Relaxed crystal structures

Lu3ScS6 (R3), relaxed in r2SCAN:
{"group": "R3", "cell": {"a": 6.651, "c": 18.037}, "sites": [["Sc", "3a", 0, 0, 0], ["Lu", "3a", 0, 0, 0.1965], ["Lu", "3a", 0, 0, 0.4979], ["Lu", "3a", 0, 0, 0.695], ["S", "9b", 0.0036, 0.7008, 0.0949], ["S", "9b", 0.0127, 0.3157, 0.5966]]}
